Relaxed surfaces of MgV2O4 (Fd-3m)

Miller indices refer to the conventional cell with roughly a = 8.4 Å. A slab's termination, or an adsorbate's site, needn't be the most stable one. Unless it was free, the lattice is the bulk crystal's, which may come from another functional.

A (100) slab with H added as an adsorbate (1 H, 12 Mg, 48 O and 24 V atoms, net moment 2.2 μB), relaxed in RPBE with the first 43 atoms held:
85
Lattice="8.424 0 0 -0.0001 8.6663 0 0 0 27.196" pbc="T T F"
Mg 0.311 0.387 6.853
O 6.508 0.237 6.963
O 4.479 2.054 6.985
O 1.957 4.581 7.023
O 0.226 6.609 6.976
O 8.357 2.324 7.091
O 4.069 6.706 7.148
V 4.368 0.074 7.202
O 6.537 4.181 7.2
O 2.224 8.608 7.155
V 6.321 2.215 7.306
V 0.053 4.488 7.262
V 2.165 6.518 7.295
Mg 3.145 3.242 7.936
Mg 7.19 7.389 8.095
O 0.059 0.093 9.066
V 0.007 2.201 9.149
V 4.166 6.484 9.131
O 4.128 8.593 9.133
V 2.095 0.035 9.223
O 6.39 2.267 9.227
V 6.249 4.333 9.191
O 8.347 4.264 9.166
O 4.229 4.407 9.207
O 2.159 6.613 9.22
O 2.042 2.12 9.258
O 6.179 6.364 9.335
Mg 5.271 1.038 10.311
Mg 1.079 5.372 10.31
V 0.028 0.014 11.206
O 2.054 0.11 11.236
O 0.116 2.074 11.185
V 4.248 4.345 11.232
O 6.253 4.416 11.236
O 4.314 6.405 11.197
V 2.164 2.183 11.313
O 8.364 6.602 11.328
O 4.169 2.274 11.364
O 2.218 4.236 11.42
V 6.352 6.501 11.369
O 6.427 8.567 11.423
Mg 7.371 3.191 12.348
Mg 3.159 7.541 12.348
O 2.15 2.26 13.331
O 4.098 4.233 13.282
V 8.385 6.498 13.322
O 8.314 8.565 13.279
V 4.152 2.174 13.389
O 6.374 6.606 13.371
V 6.286 0.018 13.486
O 4.255 0.101 13.486
O 6.2 2.076 13.519
V 2.073 4.334 13.464
O 0.07 4.414 13.457
O 2.012 6.397 13.476
Mg 1.058 1.025 14.393
Mg 5.233 5.379 14.383
O 0.14 6.361 15.353
V 4.177 0.035 15.509
O 4.271 2.112 15.461
O 8.357 2.256 15.472
V 0.059 4.314 15.505
O 6.394 4.279 15.533
O 2.086 4.38 15.492
V 2.133 6.449 15.499
O 4.141 6.599 15.508
O 6.234 0.113 15.645
V 6.317 2.215 15.553
O 2.144 8.543 15.593
Mg 7.548 7.455 16.534
Mg 3.193 3.235 16.769
V 8.413 2.256 17.394
V 6.284 4.49 17.438
V 4.269 6.475 17.404
V 1.91 0.14 17.549
O 8.249 4.241 17.531
O 6.401 2.343 17.625
O 2.158 6.62 17.636
O 4.073 8.549 17.609
O 8.241 0.257 17.738
O 1.84 2.105 17.74
O 4.383 4.534 17.742
O 6.175 6.592 17.696
Mg 5.986 0.409 17.841
H 1.606 5.935 18.055

A (100) slab (12 Mg, 48 O and 24 V atoms, net moment 2.4 μB), relaxed in RPBE with the first 43 atoms held:
84
Lattice="8.424 0 0 -0.0001 8.6663 0 0 0 27.196" pbc="T T F"
Mg 0.311 0.387 6.853
O 6.508 0.237 6.963
O 4.479 2.054 6.985
O 1.957 4.581 7.023
O 0.226 6.609 6.976
O 8.357 2.324 7.091
O 4.069 6.706 7.148
V 4.368 0.074 7.202
O 6.537 4.181 7.2
O 2.224 8.608 7.155
V 6.321 2.215 7.306
V 0.053 4.488 7.262
V 2.165 6.518 7.295
Mg 3.145 3.242 7.936
Mg 7.19 7.389 8.095
O 0.059 0.093 9.066
V 0.007 2.201 9.149
V 4.166 6.484 9.131
O 4.128 8.593 9.133
V 2.095 0.035 9.223
O 6.39 2.267 9.227
V 6.249 4.333 9.191
O 8.347 4.264 9.166
O 4.229 4.407 9.207
O 2.159 6.613 9.22
O 2.042 2.12 9.258
O 6.179 6.364 9.335
Mg 5.271 1.038 10.311
Mg 1.079 5.372 10.31
V 0.028 0.014 11.206
O 2.054 0.11 11.236
O 0.116 2.074 11.185
V 4.248 4.345 11.232
O 6.253 4.416 11.236
O 4.314 6.405 11.197
V 2.164 2.183 11.313
O 8.364 6.602 11.328
O 4.169 2.274 11.364
O 2.218 4.236 11.42
V 6.352 6.501 11.369
O 6.427 8.567 11.423
Mg 7.371 3.191 12.348
Mg 3.159 7.541 12.348
O 2.149 2.273 13.332
O 4.1 4.236 13.275
V 8.39 6.5 13.328
O 8.316 8.566 13.273
V 4.154 2.182 13.383
O 6.378 6.603 13.367
V 6.291 0.014 13.49
O 4.265 0.11 13.459
O 6.203 2.074 13.511
V 2.07 4.344 13.463
O 0.065 4.416 13.461
O 2.004 6.404 13.497
Mg 1.045 1.039 14.385
Mg 5.238 5.372 14.385
O 4.277 2.12 15.438
O 0.139 6.365 15.362
V 4.224 0.034 15.473
V 6.31 2.204 15.547
O 8.351 2.267 15.468
V 0.07 4.333 15.506
O 6.395 4.268 15.528
O 2.089 4.406 15.489
O 4.158 6.612 15.475
O 6.257 0.095 15.629
V 2.152 6.483 15.563
O 2.191 8.595 15.563
Mg 7.55 7.389 16.6
Mg 3.171 3.24 16.761
V 8.419 2.22 17.389
V 6.267 4.486 17.431
V 4.154 6.514 17.4
V 1.949 0.072 17.49
O 8.208 4.184 17.5
O 2.251 6.706 17.548
O 4.094 8.608 17.538
O 6.387 2.328 17.607
O 8.233 0.238 17.729
O 1.839 2.05 17.711
O 4.362 4.577 17.673
O 6.092 6.608 17.717
Mg 6.005 0.394 17.842
